Relaxed structures from a DFT study of OH adsorbed on Al-terminated θ-CuAl2(001) precovered with 13.7 O per nm²

They can include metastable forms and reference structures, such as a clean host or a free molecule. Learned potentials proposed many of the starting structures, and made any amorphous part.

A slab (Al64Cu24HO21), relaxed in rev-vdW-DF2 with the first 48 atoms held:
110
Lattice="12.0884 0 0 0 12.0884 0 0 0 22.5" pbc="T T F"
Al 3.979 0.957 6
Al 10.023 0.957 6
Al 0.957 2.065 6
Al 7.001 2.065 6
Al 5.088 3.979 6
Al 11.132 3.979 6
Al 2.065 5.088 6
Al 8.11 5.088 6
Al 3.979 7.001 6
Al 10.023 7.001 6
Al 0.957 8.11 6
Al 7.001 8.11 6
Al 5.088 10.023 6
Al 11.132 10.023 6
Al 2.065 11.132 6
Al 8.11 11.132 6
Cu 0 0 7.218
Cu 6.044 0 7.218
Cu 3.022 3.022 7.218
Cu 9.066 3.022 7.218
Cu 0 6.044 7.218
Cu 6.044 6.044 7.218
Cu 3.022 9.066 7.218
Cu 9.066 9.066 7.218
Al 2.065 0.957 8.435
Al 8.11 0.957 8.435
Al 5.088 2.065 8.435
Al 11.132 2.065 8.435
Al 0.957 3.979 8.435
Al 7.001 3.979 8.435
Al 3.979 5.088 8.435
Al 10.023 5.088 8.435
Al 2.065 7.001 8.435
Al 8.11 7.001 8.435
Al 5.088 8.11 8.435
Al 11.132 8.11 8.435
Al 0.957 10.023 8.435
Al 7.001 10.023 8.435
Al 3.979 11.132 8.435
Al 10.023 11.132 8.435
Cu 0 0 9.653
Cu 6.044 0 9.653
Cu 3.022 3.022 9.653
Cu 9.066 3.022 9.653
Cu 0 6.044 9.653
Cu 6.044 6.044 9.653
Cu 3.022 9.066 9.653
Cu 9.066 9.066 9.653
Al 6.976 2.159 10.741
Al 6.966 8.183 10.725
Al 9.947 0.846 10.826
Al 11.076 3.877 10.844
Al 2.113 5.09 10.823
Al 9.958 6.899 10.846
Al 11.077 9.906 10.839
Al 2.096 11.167 10.771
Al 3.974 1.075 10.89
Al 1.036 2.048 10.942
Al 5.013 4.074 10.909
Al 3.967 7.129 10.866
Al 5.074 10.125 10.851
Al 8.049 4.878 11.009
Al 1.067 8.104 10.968
Al 8.05 10.918 11.001
Cu 6.169 0.177 11.98
Cu 0.002 5.952 11.996
Cu 6.116 6.224 11.982
Cu 12.048 12.001 11.991
Cu 9.053 2.74 12.142
Cu 8.98 8.794 12.123
Cu 3.127 9.331 12.069
Cu 3.042 3.131 12.159
Al 4.462 11.033 13.646
Al 4.462 4.998 13.716
Al 1.617 10.363 13.7
O 5.514 0.419 13.783
Al 1.61 4.267 13.788
O 0.043 5.127 13.785
O 5.452 6.497 13.787
O 0.036 11.212 13.769
Al 7.685 3.841 13.889
Al 7.626 9.843 13.925
Al 8.769 1.069 14.094
O 5.847 3.846 14.133
Al 8.788 7.227 14.121
O 5.777 9.85 14.173
O 2.799 11.743 14.242
Al 2.707 1.538 14.253
O 8.709 5.353 14.294
O 1.259 8.686 14.433
O 8.741 11.289 14.36
O 2.79 5.574 14.452
Al 5.619 2.045 14.563
O 1.119 2.514 14.639
Al 10.549 5.198 14.646
Al 5.538 8.069 14.643
Al 10.608 11.129 14.73
O 7.475 2.119 14.806
Al 11.459 2.356 14.944
O 10.484 7.017 14.924
O 7.43 8.17 14.864
O 10.456 0.903 14.969
Al 2.451 7.35 15.043
O 4.013 2.116 15.242
Al 11.775 8.247 15.298
O 3.982 8.03 15.451
O 10.689 3.738 15.573
O 10.91 9.7 15.665
O 0.966 7.161 16.21
H 0.801 6.422 16.817

A slab (Al64Cu24HO21), relaxed in rev-vdW-DF2 with the first 48 atoms held:
110
Lattice="12.0884 0 0 0 12.0884 0 0 0 22.5" pbc="T T F"
Al 3.979 0.957 6
Al 10.023 0.957 6
Al 0.957 2.065 6
Al 7.001 2.065 6
Al 5.088 3.979 6
Al 11.132 3.979 6
Al 2.065 5.088 6
Al 8.11 5.088 6
Al 3.979 7.001 6
Al 10.023 7.001 6
Al 0.957 8.11 6
Al 7.001 8.11 6
Al 5.088 10.023 6
Al 11.132 10.023 6
Al 2.065 11.132 6
Al 8.11 11.132 6
Cu 0 0 7.218
Cu 6.044 0 7.218
Cu 3.022 3.022 7.218
Cu 9.066 3.022 7.218
Cu 0 6.044 7.218
Cu 6.044 6.044 7.218
Cu 3.022 9.066 7.218
Cu 9.066 9.066 7.218
Al 2.065 0.957 8.435
Al 8.11 0.957 8.435
Al 5.088 2.065 8.435
Al 11.132 2.065 8.435
Al 0.957 3.979 8.435
Al 7.001 3.979 8.435
Al 3.979 5.088 8.435
Al 10.023 5.088 8.435
Al 2.065 7.001 8.435
Al 8.11 7.001 8.435
Al 5.088 8.11 8.435
Al 11.132 8.11 8.435
Al 0.957 10.023 8.435
Al 7.001 10.023 8.435
Al 3.979 11.132 8.435
Al 10.023 11.132 8.435
Cu 0 0 9.653
Cu 6.044 0 9.653
Cu 3.022 3.022 9.653
Cu 9.066 3.022 9.653
Cu 0 6.044 9.653
Cu 6.044 6.044 9.653
Cu 3.022 9.066 9.653
Cu 9.066 9.066 9.653
Al 3.907 0.924 10.698
Al 11.19 3.97 10.713
Al 10.001 0.963 10.843
Al 5.16 3.919 10.8
Al 8.225 5.099 10.798
Al 1.013 2.046 10.894
Al 7.12 1.992 10.912
Al 2.137 5.142 10.864
Al 10.086 7.09 10.883
Al 1.008 8.076 10.908
Al 7.1 8.117 10.881
Al 5.054 10.031 10.87
Al 11.085 10.045 10.863
Al 1.949 11.124 10.899
Al 8.058 11.054 10.938
Al 4.129 7.044 11.109
Cu 6.036 0.06 12.01
Cu 3.022 3.125 12.033
Cu 9.071 3.054 12.024
Cu 6.402 5.947 12.005
Cu 0.067 6.063 12.046
Cu 12.022 0.253 12.099
Cu 9.102 9.097 12.123
Cu 2.92 9.286 12.104
O 4.742 6.782 12.944
Al 4.014 11.222 13.546
Al 1.827 1.34 13.64
Al 10.985 2.099 13.627
Al 1.069 10.355 13.635
O 5.047 0.57 13.711
Al 8.023 1.082 13.67
O 9.993 3.56 13.741
Al 7.041 4.175 13.681
Al 1.177 4.306 13.694
Al 8.088 7.111 13.722
Al 1.642 7.357 13.689
Al 7.03 9.978 13.688
O 11.646 11.294 13.795
Al 5.009 2.338 13.934
O 3.204 2.45 13.984
O 11.879 5.404 14.019
O 3.058 8.424 14.015
Al 10.08 5.286 14.126
O 6.9 2.409 14.212
O 0.568 2.6 14.237
Al 4.158 5.582 14.187
Al 4.896 8.216 14.205
Al 10.672 8.643 14.202
O 0.42 8.666 14.206
O 5.203 10.022 14.202
O 7.987 11.415 14.239
O 2.325 11.693 14.185
O 5.231 4.183 14.263
O 2.374 5.621 14.278
O 6.825 8.239 14.313
O 9.758 1.008 14.402
O 8.186 5.353 14.396
O 9.841 7.077 14.362
Al 9.906 11.279 14.434
O 10.024 9.802 15.312
O 4.724 6.801 15.448
H 4.334 6.888 16.329

A slab (Al64Cu24HO21), relaxed in rev-vdW-DF2 with the first 48 atoms held:
110
Lattice="12.0884 0 0 0 12.0884 0 0 0 22.5" pbc="T T F"
Al 3.979 0.957 6
Al 10.023 0.957 6
Al 0.957 2.065 6
Al 7.001 2.065 6
Al 5.088 3.979 6
Al 11.132 3.979 6
Al 2.065 5.088 6
Al 8.11 5.088 6
Al 3.979 7.001 6
Al 10.023 7.001 6
Al 0.957 8.11 6
Al 7.001 8.11 6
Al 5.088 10.023 6
Al 11.132 10.023 6
Al 2.065 11.132 6
Al 8.11 11.132 6
Cu 0 0 7.218
Cu 6.044 0 7.218
Cu 3.022 3.022 7.218
Cu 9.066 3.022 7.218
Cu 0 6.044 7.218
Cu 6.044 6.044 7.218
Cu 3.022 9.066 7.218
Cu 9.066 9.066 7.218
Al 2.065 0.957 8.435
Al 8.11 0.957 8.435
Al 5.088 2.065 8.435
Al 11.132 2.065 8.435
Al 0.957 3.979 8.435
Al 7.001 3.979 8.435
Al 3.979 5.088 8.435
Al 10.023 5.088 8.435
Al 2.065 7.001 8.435
Al 8.11 7.001 8.435
Al 5.088 8.11 8.435
Al 11.132 8.11 8.435
Al 0.957 10.023 8.435
Al 7.001 10.023 8.435
Al 3.979 11.132 8.435
Al 10.023 11.132 8.435
Cu 0 0 9.653
Cu 6.044 0 9.653
Cu 3.022 3.022 9.653
Cu 9.066 3.022 9.653
Cu 0 6.044 9.653
Cu 6.044 6.044 9.653
Cu 3.022 9.066 9.653
Cu 9.066 9.066 9.653
Al 3.918 6.959 10.709
Al 4.044 1.025 10.782
Al 0.932 2.093 10.839
Al 11.058 4.025 10.836
Al 2.006 5.056 10.834
Al 9.988 6.916 10.777
Al 5.052 10.003 10.807
Al 10.107 0.97 10.864
Al 4.982 4.018 10.872
Al 0.876 8.07 10.882
Al 11.107 10.121 10.871
Al 2.097 11.183 10.876
Al 6.957 2.062 10.96
Al 8.01 4.997 10.957
Al 7.061 8.135 10.953
Al 8.12 11.105 10.997
Cu 2.987 9.02 11.949
Cu 0.142 0.079 12.04
Cu 6.019 6.128 12.001
Cu 8.901 2.999 12.143
Cu 11.989 6.018 12.053
Cu 9.086 8.908 12.098
Cu 6.069 11.995 12.072
Cu 2.931 3.107 12.16
Al 1.468 4.733 13.462
Al 4.296 4.782 13.602
Al 11.034 1.396 13.738
O 10.177 2.975 13.737
O 3.198 1.721 13.784
O 5.395 6.149 13.838
Al 7.957 0.128 13.91
Al 1.791 0.642 13.9
Al 10.931 4.57 13.926
Al 11.342 7.436 13.948
O 10.157 8.78 13.855
O 2.863 8.901 13.9
Al 7.335 9.145 13.904
O 5.096 11.838 13.886
Al 4.982 1.535 13.965
Al 7.13 3.281 14.035
Al 4.105 10.356 13.959
O 5.299 3.35 14.149
O 9.756 0.237 14.208
O 2.777 5.662 14.248
O 5.544 9.214 14.256
Al 10.154 10.513 14.369
O 6.951 1.516 14.473
Al 1.249 9.788 14.493
O 10.131 6.107 14.606
O 8.223 10.524 14.614
O 2.467 11.172 14.572
O 0.372 4.159 14.695
Al 8.354 6.159 14.702
O 0.448 1.548 14.813
O 11.842 10.597 14.825
O 7.801 4.583 14.947
Al 2.602 7.34 14.864
Al 5.448 7.529 14.937
O 0.821 7.957 14.871
H 0.57 2.546 14.988
O 7.351 7.59 14.976
O 4.003 7.487 15.891

A slab (Al64Cu24O20), relaxed in rev-vdW-DF2 with the first 48 atoms held:
108
Lattice="12.0884 0 0 0 12.0884 0 0 0 22.5" pbc="T T F"
Al 3.979 0.957 6
Al 10.023 0.957 6
Al 0.957 2.065 6
Al 7.001 2.065 6
Al 5.088 3.979 6
Al 11.132 3.979 6
Al 2.065 5.088 6
Al 8.11 5.088 6
Al 3.979 7.001 6
Al 10.023 7.001 6
Al 0.957 8.11 6
Al 7.001 8.11 6
Al 5.088 10.023 6
Al 11.132 10.023 6
Al 2.065 11.132 6
Al 8.11 11.132 6
Cu 0 0 7.218
Cu 6.044 0 7.218
Cu 3.022 3.022 7.218
Cu 9.066 3.022 7.218
Cu 0 6.044 7.218
Cu 6.044 6.044 7.218
Cu 3.022 9.066 7.218
Cu 9.066 9.066 7.218
Al 2.065 0.957 8.435
Al 8.11 0.957 8.435
Al 5.088 2.065 8.435
Al 11.132 2.065 8.435
Al 0.957 3.979 8.435
Al 7.001 3.979 8.435
Al 3.979 5.088 8.435
Al 10.023 5.088 8.435
Al 2.065 7.001 8.435
Al 8.11 7.001 8.435
Al 5.088 8.11 8.435
Al 11.132 8.11 8.435
Al 0.957 10.023 8.435
Al 7.001 10.023 8.435
Al 3.979 11.132 8.435
Al 10.023 11.132 8.435
Cu 0 0 9.653
Cu 6.044 0 9.653
Cu 3.022 3.022 9.653
Cu 9.066 3.022 9.653
Cu 0 6.044 9.653
Cu 6.044 6.044 9.653
Cu 3.022 9.066 9.653
Cu 9.066 9.066 9.653
Al 6.951 2.206 10.716
Al 6.949 8.252 10.713
Al 11.071 3.894 10.846
Al 2.087 5.066 10.805
Al 11.07 9.938 10.846
Al 2.087 11.11 10.805
Al 9.965 0.887 10.857
Al 3.956 1.062 10.88
Al 1.021 2.048 10.931
Al 4.989 4.122 10.922
Al 9.965 6.932 10.857
Al 3.957 7.107 10.88
Al 1.021 8.092 10.929
Al 4.986 10.168 10.924
Al 8.068 4.923 10.965
Al 8.068 10.968 10.965
Cu 6.178 0.236 11.964
Cu 12.075 5.966 11.994
Cu 6.181 6.284 11.964
Cu 12.076 12.007 11.993
Cu 9.02 2.816 12.111
Cu 3.03 3.11 12.136
Cu 9.017 8.859 12.111
Cu 3.027 9.153 12.135
Al 4.543 5.114 13.634
Al 4.542 11.157 13.635
Al 1.654 4.386 13.719
Al 1.651 10.429 13.72
O 5.579 0.537 13.784
O 0.073 5.222 13.816
O 5.58 6.582 13.783
O 0.072 11.267 13.818
Al 7.693 3.933 13.877
Al 7.694 9.976 13.878
Al 8.758 1.237 14.053
O 5.856 3.932 14.111
Al 8.759 7.28 14.054
O 5.857 9.976 14.111
Al 2.736 1.622 14.237
O 2.862 5.743 14.207
Al 2.736 7.668 14.236
O 2.862 11.786 14.21
O 8.725 5.428 14.282
O 8.723 11.473 14.282
Al 5.639 2.15 14.582
O 1.155 2.6 14.631
Al 5.64 8.193 14.583
O 1.153 8.649 14.63
Al 10.568 5.281 14.652
Al 10.566 11.326 14.653
O 7.491 2.256 14.834
O 7.493 8.298 14.836
O 10.467 1.056 14.906
O 10.469 7.1 14.904
Al 11.509 2.475 14.96
Al 11.508 8.521 14.962
O 4.032 2.175 15.252
O 4.032 8.218 15.252
O 10.686 3.826 15.576
O 10.681 9.871 15.578
